Relaxed surfaces of SnB4O7 (Pmn21)

Miller indices refer to the conventional cell with roughly a = 10.9 Å, b = 4.5 Å, c = 4.2 Å. A slab's termination, or an adsorbate's site, needn't be the most stable one. Unless it was free, the lattice is the bulk crystal's, which may come from another functional.

A (012) slab (48 B, 84 O and 12 Sn atoms), relaxed in PBEsol with the first 56 atoms held:
144
Lattice="9.8425 0 0 0 10.8553 0 0 0 26.2835" pbc="T T F"
O 2.592 1.551 10.959
O 2.592 9.305 10.959
B 1.768 2.725 11.115
B 1.768 8.13 11.115
O 7.06 5.428 11.321
O 2.404 3.941 11.466
Sn 0.252 5.428 11.505
O 2.404 6.914 11.466
B 5.278 2.702 11.786
O 6.768 3.046 11.758
O 6.768 7.81 11.758
B 5.278 8.153 11.786
B 9.54 1.329 11.968
B 9.54 9.527 11.968
O 0.283 0 12.204
O 0.806 2.382 12.253
O 4.637 3.877 12.328
O 4.637 6.978 12.328
O 0.806 8.473 12.253
O 5.149 1.486 12.501
O 5.149 9.369 12.501
B 3.233 4.099 12.628
B 3.233 6.756 12.628
Sn 2.524 0 12.766
O 8.423 1.551 12.869
O 8.423 9.305 12.869
B 7.598 2.725 13.024
B 7.598 8.13 13.024
O 3.047 5.428 13.231
O 8.234 3.941 13.375
Sn 6.082 5.428 13.415
O 8.234 6.914 13.375
B 1.266 2.702 13.696
O 2.755 3.046 13.668
O 2.755 7.81 13.668
B 1.266 8.153 13.696
B 5.528 1.329 13.878
B 5.528 9.527 13.878
O 6.113 0 14.114
O 6.636 2.382 14.163
O 0.625 3.877 14.238
O 0.625 6.978 14.238
O 6.636 8.473 14.163
O 1.137 1.486 14.411
O 1.137 9.369 14.411
B 9.063 4.099 14.538
B 9.063 6.756 14.538
Sn 8.354 0 14.675
O 4.41 1.551 14.779
O 4.41 9.305 14.779
B 3.585 2.725 14.934
B 3.585 8.13 14.934
O 8.877 5.428 15.14
O 4.222 3.941 15.285
Sn 2.07 5.428 15.324
O 4.222 6.914 15.285
Sn 1.478 0 6.476
O 0.125 1.535 6.543
O 0.125 9.32 6.543
B 9.819 2.522 7.432
B 9.819 8.333 7.432
O 0.621 3.694 7.549
O 0.621 7.161 7.549
O 4.893 3.238 8.102
O 4.893 7.617 8.102
O 8.292 0 8.296
B 3.567 2.915 8.333
B 3.567 7.941 8.333
O 2.75 3.997 8.442
O 2.75 6.859 8.442
B 7.85 1.266 8.548
O 8.82 2.335 8.491
O 8.82 8.521 8.491
B 7.85 9.589 8.548
O 3.239 1.626 8.664
B 1.327 4.111 8.727
B 1.327 6.744 8.727
O 3.239 9.229 8.664
O 6.569 1.572 8.818
O 6.569 9.283 8.818
B 5.793 2.766 9.147
B 5.793 8.089 9.147
O 1.009 5.428 9.262
Sn 4.584 5.428 9.424
O 6.489 3.937 9.556
O 6.489 6.918 9.556
O 0.937 3.059 9.857
O 0.937 7.797 9.857
B 3.648 1.327 10.013
B 9.329 2.715 9.959
B 9.329 8.14 9.959
B 3.648 9.528 10.013
O 4.225 0 10.201
O 4.879 2.323 10.355
O 4.879 8.532 10.355
O 8.681 3.892 10.47
O 8.681 6.964 10.47
O 9.129 1.506 10.621
O 9.129 9.35 10.621
B 7.286 4.103 10.725
B 7.286 6.752 10.725
Sn 6.268 0 11.056
B 7.097 2.708 15.612
O 8.578 3.036 15.597
O 8.578 7.819 15.597
B 7.097 8.147 15.612
B 1.535 1.355 15.784
B 1.535 9.501 15.784
O 2.111 0 16.065
O 2.609 2.411 16.06
O 2.609 8.445 16.06
O 6.44 3.867 16.169
O 6.44 6.988 16.169
O 6.897 1.469 16.333
O 6.897 9.386 16.333
B 4.993 4.018 16.493
B 4.993 6.837 16.493
O 0.451 1.541 16.717
O 0.451 9.314 16.717
Sn 4.368 0 16.896
B 9.384 2.615 16.952
B 9.384 8.241 16.952
O 4.871 5.428 17.083
Sn 7.773 5.428 17.16
O 0.111 3.878 17.377
O 0.111 6.978 17.377
B 7.575 1.23 17.51
B 3.184 2.591 17.54
O 4.532 3.102 17.498
O 4.532 7.753 17.498
B 3.184 8.264 17.54
B 7.575 9.625 17.51
O 8.426 2.198 17.947
O 8.426 8.657 17.947
O 7.489 0 18.132
O 3.067 1.362 18.206
O 2.397 3.709 18.212
B 1.142 4.252 18.155
B 1.142 6.604 18.155
O 2.397 7.146 18.212
O 3.067 9.494 18.206
Sn 1.406 0 18.474
O 1.037 5.428 18.898
Sn 3.838 5.428 18.941

A (100) slab (8 B, 14 O and 2 Sn atoms), relaxed in PBEsol with the first 11 atoms held:
24
Lattice="4.2298 0 0 0 4.4436 0 0 0 23.8068" pbc="T T F"
B 2.471 3.662 9.842
B 0.357 0.781 9.865
O 3.086 0.576 10.186
O 2.685 2.851 11.017
O 0.947 1.205 11.081
B 2.353 1.455 11.239
O 2.817 1.027 12.568
Sn 0.057 3.689 12.568
B 2.353 1.455 13.896
O 0.947 1.205 14.054
O 2.685 2.851 14.118
O 0.656 3.39 7.115
Sn 2.032 0.438 7.153
B 0.251 2.982 8.399
O 3.051 3.267 8.601
O 0.572 1.57 8.669
O 0.973 3.861 9.541
O 3.092 0.572 14.943
B 0.365 0.788 15.284
B 2.484 3.688 15.31
O 0.981 3.863 15.626
B 0.161 2.871 16.262
O 0.618 1.617 16.4
O 3.108 3.222 16.487

A (010) slab (24 B, 42 O and 6 Sn atoms), relaxed in PBEsol with the first 34 atoms held:
72
Lattice="4.2298 0 0 0 10.8553 0 0 0 29.1207" pbc="T T F"
Sn 0.057 0 11.584
B 2.471 2.725 11.557
B 2.471 8.13 11.557
O 0.971 3.046 11.762
O 0.971 7.81 11.762
O 3.086 2.382 12.915
O 3.086 8.473 12.915
B 0.357 2.702 13.12
Sn 2.172 5.428 13.094
B 0.357 8.153 13.12
O 2.817 0 13.366
O 0.947 1.486 13.543
O 0.947 9.369 13.543
B 2.353 1.329 13.793
B 2.353 9.527 13.793
O 0.571 3.877 13.931
O 0.571 6.978 13.931
O 2.685 1.551 15.189
O 2.685 9.305 15.189
B 0.238 4.099 15.328
B 0.238 6.756 15.328
O 3.062 3.941 15.577
O 3.062 6.914 15.577
O 0.702 5.428 15.755
Sn 0.057 0 16.027
B 2.471 2.725 16.001
B 2.471 8.13 16.001
O 0.971 3.046 16.206
O 0.971 7.81 16.206
O 3.086 2.382 17.358
O 3.086 8.473 17.358
Sn 2.172 5.428 17.537
B 0.357 2.702 17.563
B 0.357 8.153 17.563
Sn 0.201 0 7.486
O 3.188 2.325 8.451
O 3.188 8.53 8.451
O 2.864 0 8.893
O 1.036 1.49 8.86
O 1.036 9.366 8.86
B 0.201 2.633 8.956
B 0.201 8.223 8.956
B 2.444 1.405 9.277
B 2.444 9.45 9.277
O 0.616 3.765 9.512
O 0.616 7.09 9.512
O 2.638 1.541 10.711
O 2.638 9.314 10.711
B 0.236 4.123 10.863
B 0.236 6.733 10.863
O 3.07 3.93 11.144
O 3.07 6.925 11.144
O 0.693 5.428 11.301
O 2.808 0 17.82
O 0.955 1.498 17.977
O 0.955 9.358 17.977
B 2.351 1.305 18.258
B 2.351 9.55 18.258
O 0.523 3.886 18.41
O 0.523 6.969 18.41
O 2.731 1.662 19.608
O 2.731 9.193 19.608
B 0.329 4.023 19.843
B 0.329 6.832 19.843
B 2.316 2.795 20.164
O 0.749 5.428 20.228
B 2.316 8.06 20.164
O 3.151 3.938 20.26
O 3.151 6.917 20.26
O 1.073 3.102 20.67
O 1.073 7.753 20.67
Sn 2.316 5.428 21.635

A (210) slab (24 B, 42 O and 6 Sn atoms), relaxed in PBEsol with the first 26 atoms held:
72
Lattice="4.2298 0 0 0 14.0293 0 0 0 24.2856" pbc="T T F"
O 3.062 4.586 10.269
O 0.947 8.013 10.578
O 3.086 6.921 10.659
B 2.353 8.293 10.672
O 0.571 1.194 10.919
B 0.357 6.803 11.021
B 0.357 13.8 11.036
O 3.086 13.422 11.08
O 0.702 3.549 11.348
Sn 0.057 10.736 11.559
B 0.238 2.25 11.859
O 2.685 9.006 11.893
O 0.947 13.128 12.134
O 3.062 2.286 12.152
O 0.571 6.409 12.393
B 2.353 13.164 12.427
Sn 2.172 4.678 12.727
O 2.817 11.865 12.938
O 0.971 1.992 13.206
B 2.471 1.614 13.25
B 2.471 8.611 13.265
O 2.685 0.191 13.366
B 0.238 7.121 13.614
O 0.971 8.493 13.626
O 3.062 7.401 13.707
O 0.947 10.828 14.017
O 0.986 5.077 6.962
O 3.106 4.134 7.216
B 2.238 5.117 7.535
O 0.557 12.369 7.534
B 0.155 4.29 7.706
O 3.202 10.5 7.669
O 0.599 0.757 7.901
B 0.19 11.144 7.865
Sn 0.184 8.231 8.266
B 0.213 13.533 8.334
O 2.566 6.124 8.44
O 1.035 10.24 8.548
O 3.025 13.5 8.715
Sn 2.157 1.595 8.931
O 0.591 3.746 8.888
B 2.441 10.38 8.902
O 2.815 9.022 9.493
B 2.442 12.845 9.825
O 0.966 13.166 9.801
B 2.456 5.781 9.857
O 2.685 11.384 9.904
B 0.232 4.285 10.194
O 0.971 5.695 10.229
O 3.086 9.719 14.056
B 2.347 11.129 14.091
O 0.57 4.03 14.382
B 0.341 9.633 14.428
O 3.081 2.249 14.485
B 0.327 2.569 14.461
O 0.7 6.392 14.793
B 0.326 5.034 15.383
O 2.706 11.668 15.398
Sn 0.042 13.82 15.355
O 0.91 1.914 15.57
O 3.15 5.174 15.737
O 0.452 9.29 15.845
B 2.328 1.881 15.951
Sn 2.299 7.183 16.02
O 2.714 0.627 16.385
B 2.305 4.27 16.421
O 1.087 4.914 16.617
B 2.269 11.124 16.58
O 2.672 3.046 16.752
B 0.123 10.297 16.751
O 0.991 11.28 17.069
O 3.101 10.338 17.323

A (112) slab (48 B, 84 O and 12 Sn atoms), relaxed in PBEsol with the first 61 atoms held:
144
Lattice="9.8425 0 0 -4.0123 11.022 0 0 0 26.0609" pbc="T T F"
B -2.12 9.197 10.843
O -1.535 10.547 10.845
O 7.344 1.04 10.88
O 5.242 5.048 10.915
O 4.95 7.47 10.933
B 3.46 7.813 10.902
Sn -1.566 5.08 11.097
O 0.775 1.167 11.231
B -0.05 2.351 11.181
O 0.586 3.609 11.316
O -1.012 8.209 11.306
O 3.331 9.134 11.395
Sn 0.706 10.644 11.398
O 2.819 6.75 11.639
B 3.46 2.445 11.846
O 4.95 2.778 11.759
O -3.238 9.135 11.768
B 1.416 6.583 11.972
B 5.78 8.005 12.125
O 2.819 3.695 12.176
B 7.722 1.123 12.263
O 8.831 2.21 12.361
B 1.416 3.966 12.433
O 6.416 6.868 12.681
B 3.71 9.528 12.724
O 4.295 10.877 12.725
O 3.331 1.371 12.761
O 1.229 5.379 12.796
O 0.938 7.801 12.814
B -0.552 8.144 12.782
Sn 4.264 5.411 12.977
O 6.605 1.498 13.112
B 5.78 2.682 13.061
O 6.416 3.94 13.196
O 4.819 8.54 13.187
O -0.681 9.465 13.276
Sn -3.306 10.975 13.279
O -1.193 7.081 13.52
O 0.938 3.109 13.64
O 2.592 9.466 13.649
B -0.552 2.775 13.727
B 7.246 6.914 13.853
B 1.768 8.335 14.006
B 3.71 1.454 14.144
O -1.193 4.026 14.057
O 4.819 2.541 14.242
B 7.246 4.297 14.314
O 4.295 0.186 14.606
O 9.161 1.702 14.642
O 2.404 7.199 14.562
B -0.302 9.859 14.604
O 7.06 5.71 14.677
O 6.768 8.132 14.695
B 5.278 8.475 14.663
B 1.768 3.013 14.942
Sn 0.252 5.742 14.858
O 2.592 1.829 14.992
O 2.404 4.271 15.077
O 0.806 8.871 15.068
Sn 6.536 0.284 15.159
O 5.149 9.796 15.157
O 8.382 0.422 7.011
O 0.563 6.034 7.419
O 8.5 2.826 7.5
O 2.862 6.469 7.453
B 1.597 6.991 7.455
B 8.025 1.551 7.564
O 4.599 8.235 7.596
O 1.369 8.294 7.707
O 3.078 2.356 8.136
O 0.886 3.071 8.244
B 3.881 7.276 8.242
B 1.751 2.03 8.397
B -0.347 5.888 8.397
B -0.496 3.249 8.542
Sn 4.889 10.021 8.567
O 6.971 1.522 8.651
B 6.017 0.46 8.834
O 2.425 10.196 8.767
O -0.786 4.71 8.895
O 4.559 6.16 8.94
B 1.876 8.827 8.937
O 1.488 0.829 8.992
O -0.882 7.096 9.046
O 4.738 0.804 9.144
Sn 2.881 4.699 9.072
B 3.96 2.049 9.251
B -2.261 7.425 9.338
O 4.684 3.275 9.437
O 2.989 7.906 9.44
O -2.488 8.731 9.515
O 6.802 6.372 9.66
O -0.883 2.463 9.858
O 0.781 8.848 9.919
B 7.503 2.124 10.016
B 5.386 6.255 10.091
B 0.016 7.74 10.305
B 1.879 0.78 10.373
O 6.874 3.385 10.361
O 3.066 1.848 10.505
B 5.473 3.634 10.576
O 0.603 6.556 10.778
O 4.626 7.411 15.408
O 6.769 3.415 15.534
O -1.392 9.811 15.527
B 5.271 3.136 15.63
B 3.194 7.278 15.753
B -2.268 8.743 15.938
B -0.236 1.824 15.983
O 4.624 4.351 15.978
O 0.793 2.888 16.074
B 3.172 4.555 16.283
O 0.34 0.544 16.501
O -1.623 7.558 16.496
B 1.324 8.839 16.53
B 5.629 10.128 16.499
O 5.083 2.028 16.572
O 3.069 6.047 16.609
O 2.689 8.396 16.55
Sn 5.98 6.192 16.753
O 8.496 2.167 16.892
B 7.573 3.324 16.889
O -3.183 9.232 16.904
Sn 2.57 0.698 17.027
O -1.646 4.591 17.045
O 1.231 10.203 17.06
O 2.722 3.763 17.395
B -0.644 7.339 17.414
O 0.573 7.958 17.404
B 1.383 3.341 17.633
O 4.58 10.217 17.553
B 5.82 2.017 17.738
B -0.626 5.038 17.849
O 6.656 3.066 17.981
O 0.525 4.4 18.109
B 1.917 10.606 18.185
O -0.776 6.33 18.343
B 3.897 9.221 18.266
O 1.265 2.142 18.389
O 5.859 0.91 18.565
Sn 2.531 6.818 18.6
O 4.315 7.976 18.564
Sn 9.211 1.258 18.748
O 2.711 9.729 18.885

A (221) slab (48 B, 84 O and 12 Sn atoms), relaxed in PBEsol with the first 60 atoms held:
144
Lattice="9.5557 0 0 -2.0664 11.5462 0 0 0 26.849" pbc="T T F"
O 9.218 1.254 11.198
O 5.659 8.671 11.215
O 4.371 2.853 11.338
B 6.602 5.595 11.251
O 0.55 9.373 11.718
B 0.272 2.448 11.804
O 8.769 3.587 11.752
O 7.963 8.389 11.803
O 6.361 4.224 11.944
O 5.145 10.976 11.871
O 1.914 5.085 12.008
O 2.958 9.984 11.978
O -1.44 10.814 12.13
Sn 3.343 0.889 12.207
B 6.602 8.093 12.156
B 4.938 3.747 12.32
O 6.39 6.642 12.262
B -0.873 9.498 12.312
Sn 0.106 6.542 12.539
O 4.218 4.924 12.64
B 7.537 3.589 12.688
B 1.726 9.384 12.696
B 4.017 10.826 12.748
O 7.211 2.224 12.884
O 5.473 0.584 13.048
B 2.858 4.925 13.1
O 1.914 8 13.065
O 0.626 2.183 13.187
O 5.025 2.917 13.601
O 6.361 8.703 13.567
B 6.083 1.778 13.653
O 4.218 7.719 13.652
O 1.4 10.306 13.721
O 2.617 3.553 13.793
O -0.786 9.314 13.828
O 7.725 4.415 13.857
B 2.858 7.423 14.005
O 4.371 10.143 13.979
Sn 9.154 0.219 14.056
O 2.645 5.972 14.111
B 1.193 3.077 14.169
B 4.938 8.828 14.161
Sn 5.917 5.871 14.388
B 3.792 2.919 14.537
O 0.474 4.254 14.489
B 7.537 8.713 14.545
B 0.272 10.156 14.597
O 3.467 1.554 14.733
B 8.669 4.255 14.949
O 7.725 7.33 14.914
O -0.338 11.46 14.897
O 6.437 1.513 15.036
O 2.617 8.032 15.416
B 2.338 1.108 15.502
O 1.28 2.247 15.451
O 0.474 7.049 15.502
O 8.428 2.883 15.642
O 7.211 9.635 15.57
O 3.98 3.744 15.706
O 5.025 8.644 15.677
O -0.604 4.382 7.258
B 0.504 5.11 7.649
O 1.811 4.648 7.676
O 6.695 4.978 8.017
B 7.881 4.364 8.192
O 4.244 5.397 8.17
O 0.181 6.346 8.251
O 0.93 11.312 8.41
B 2.925 5.236 8.601
Sn 1.303 2.259 8.768
B 5.429 4.882 8.83
B 3.773 0.566 9.248
O 2.36 6.405 9.226
B -0.074 10.764 9.191
O 3.481 1.917 9.265
O 5.239 3.542 9.256
Sn 7.822 7.605 9.337
O 8.235 3.685 9.384
B 0.986 6.395 9.448
O -0.212 9.416 9.395
O 2.921 4.177 9.839
O 1.255 0.13 9.888
B 4.104 3.158 9.941
O 2.125 9.11 9.921
O 4.303 9.999 9.884
O 5.686 5.813 10.134
O 6.626 10.676 10.138
O 4.581 0.021 10.194
O 0.604 4.958 10.163
O 0.465 7.399 10.347
B 0.824 8.84 10.306
B 3.002 10.102 10.422
B 8.739 4.442 10.476
Sn 7.061 1.296 10.667
B 5.454 10.063 10.748
B 1.766 4.284 10.822
O 7.985 5.64 10.785
Sn 3.992 7.158 10.949
B -1.934 11.405 10.87
O 1.38 2.88 10.97
O 0.645 9.49 15.812
B -0.86 6.744 15.866
O 8.42 5.291 15.964
B 1.164 8.193 16.029
B 6.956 2.324 16.076
Sn 2.381 5.282 16.29
B 0.042 2.216 16.36
B 3.817 8.056 16.373
O 9.3 0.812 16.532
O 6.272 3.538 16.468
B 6.112 9.461 16.488
Sn 2.974 11.066 16.637
O 4.091 6.654 16.679
B 8.032 0.457 16.938
O 2.622 0.907 16.917
B 4.867 3.552 16.932
O 5.513 10.725 16.902
O 7.16 1.47 17.242
O -1.139 7.339 17.228
O 3.481 8.945 17.42
O 4.487 2.251 17.492
O 1.282 7.962 17.516
O 0.233 2.946 17.574
B 7.025 7.496 17.57
O 6.435 8.687 17.641
B 3.177 1.944 17.66
O 6.35 6.307 17.684
O 4.621 4.64 17.824
B 4.843 6.054 17.88
Sn 7.694 4.477 18.014
B 0.046 7.561 18.325
B 2.35 8.847 18.344
O 1.873 10.208 18.481
O 2.415 2.623 18.586
B 1.164 3.167 18.562
O 0.173 6.212 18.847
Sn -0.1 10.497 19.033
O 4.431 6.707 19.066
O -0.418 8.53 19.185
B 1.13 5.42 19.419
O 0.785 4.069 19.526
B 3.148 6.896 19.477
O 2.57 8.134 19.541
O 2.389 5.77 19.788

A (120) slab (40 B, 70 O and 10 Sn atoms), relaxed in PBEsol:
120
Lattice="4.2298 0 0 0 22.1607 0 0 0 27.731" pbc="T T F"
Sn 0.156 22.076 7.429
O 3.171 2.422 7.929
B 0.19 2.783 8.36
O 1.025 1.66 8.47
O 0.615 4.008 8.705
O 2.862 0.234 8.844
O 3.186 20.031 8.819
B 2.427 1.675 8.924
O 2.624 9.826 8.886
O 1.034 20.917 9.056
Sn 4.11 11.391 9.326
B 0.193 19.832 9.39
O 3.108 7.473 9.486
B 2.435 21.085 9.469
B 0.168 7.235 9.782
B 2.566 8.812 9.759
B 0.217 4.623 9.925
O 0.718 6.009 10.038
O 3.168 13.846 10.135
O 0.956 8.355 10.15
O 0.602 18.846 10.182
O 2.599 2.136 10.287
O 3.066 4.558 10.26
B 0.192 14.213 10.587
O 1.015 13.125 10.751
B 2.453 3.446 10.867
O 0.573 15.483 10.882
O 2.611 21.188 10.899
O 0.972 3.819 11.068
O 2.859 11.671 11.096
B 2.404 13.114 11.133
O 3.084 9.209 11.165
B 0.338 9.051 11.385
O 0.938 10.311 11.459
Sn 0.111 0.722 11.634
B 0.225 18.711 11.561
B 2.34 10.497 11.764
O 3.058 18.945 11.825
Sn 2.145 6.406 11.929
B 2.441 20.2 11.96
B 0.235 16.121 12.09
O 0.689 17.517 12.219
O 3.089 3.345 12.292
O 0.969 19.956 12.275
B 0.352 3.713 12.429
O 0.595 8.064 12.449
O 2.623 13.611 12.505
O 3.063 16.049 12.455
O 0.57 5.013 13.039
O 0.946 2.586 13.085
B 2.459 14.911 13.079
O 2.824 1.117 13.211
O 2.624 10.525 13.171
O 3.086 20.886 13.19
O 0.987 15.336 13.263
B 2.362 2.507 13.356
B 0.349 20.549 13.519
O 0.944 21.873 13.656
Sn 2.238 17.742 13.847
B 0.248 8.121 13.855
Sn 0.123 12.409 13.884
B 2.363 22.03 13.876
O 3.059 8.278 14.075
B 2.464 9.602 14.212
B 0.247 5.483 14.375
O 0.709 6.873 14.52
O 0.971 9.265 14.541
O 3.101 14.816 14.468
O 3.061 5.404 14.646
O 0.509 19.626 14.56
O 2.685 2.978 14.692
B 0.344 15.24 14.652
O 0.508 16.54 15.226
B 2.467 4.278 15.302
O 0.948 14.103 15.276
O 2.71 22.087 15.282
O 0.974 4.646 15.439
O 3.084 10.195 15.455
O 2.803 12.635 15.512
B 2.35 14.031 15.641
Sn 0.03 1.585 15.802
B 0.326 9.951 15.771
O 0.943 11.206 15.906
B 0.225 19.654 15.967
Sn 2.226 7.268 16.097
B 2.34 11.44 16.17
O 3.053 19.84 16.272
B 2.453 21.1 16.346
B 0.289 17.037 16.598
O 0.744 18.48 16.635
O 0.969 20.942 16.566
O 3.087 4.172 16.663
O 0.496 8.964 16.832
O 2.688 14.668 16.849
B 0.338 4.544 16.864
O 3.13 17.027 16.98
B 2.307 15.939 17.144
O 0.484 5.855 17.444
O 0.951 3.433 17.471
O 2.717 11.305 17.549
O 1.053 16.306 17.596
O 3.071 21.797 17.581
O 2.832 1.981 17.693
B 2.332 3.367 17.806
B 2.283 0.755 17.948
B 0.451 21.339 17.972
O 0.993 0.517 18.245
B 0.32 9.066 18.262
B 2.308 10.319 18.341
Sn 1.995 18.76 18.405
O 3.149 9.234 18.675
B 0.312 6.315 18.807
O 0.509 20.325 18.845
O 0.747 7.757 18.887
O 1.072 10.121 18.912
O 2.729 3.983 19.026
O 3.14 6.331 19.261
B 2.305 5.208 19.371
O 1.056 5.569 19.802
Sn 2.271 8.075 20.302

A (100) slab (16 B, 28 O and 4 Sn atoms), relaxed in PBEsol:
48
Lattice="4.2298 0 0 0 8.8872 0 0 0 25.1353" pbc="T T F"
Sn 2.389 4.462 6.898
O 0.606 3.484 7.129
B 0.254 2.983 8.421
O 3.034 3.33 8.597
O 3.11 7.646 8.649
O 0.535 1.644 8.686
O 0.63 6.058 8.733
B 0.174 7.332 8.89
O 0.978 8.333 9.475
O 0.96 3.878 9.577
B 0.328 0.882 9.815
B 2.468 8.157 9.816
B 2.441 3.708 9.861
B 0.375 5.204 9.889
O 3.072 0.597 10.169
O 3.089 5.046 10.209
O 2.703 2.862 10.983
O 2.663 7.336 11.009
O 0.938 1.214 11.063
O 0.944 5.67 11.108
B 2.343 1.478 11.212
B 2.353 5.938 11.252
O 2.811 1.067 12.552
Sn 0.069 3.783 12.572
O 2.811 5.511 12.583
Sn 0.069 8.227 12.564
B 2.353 1.494 13.883
B 2.343 5.922 13.923
O 0.944 1.226 14.027
O 2.663 2.892 14.126
O 0.938 5.658 14.072
O 2.703 7.306 14.152
O 3.089 0.602 14.927
O 3.072 5.041 14.966
B 0.375 0.761 15.246
B 2.468 3.714 15.319
B 0.328 5.325 15.32
B 2.441 8.151 15.275
O 0.96 8.322 15.558
O 0.978 3.889 15.66
B 0.174 2.889 16.245
O 0.63 1.615 16.402
O 0.535 6.087 16.449
O 3.11 3.203 16.486
O 3.034 7.774 16.538
B 0.254 7.427 16.714
O 0.606 7.927 18.007
Sn 2.389 0.019 18.238
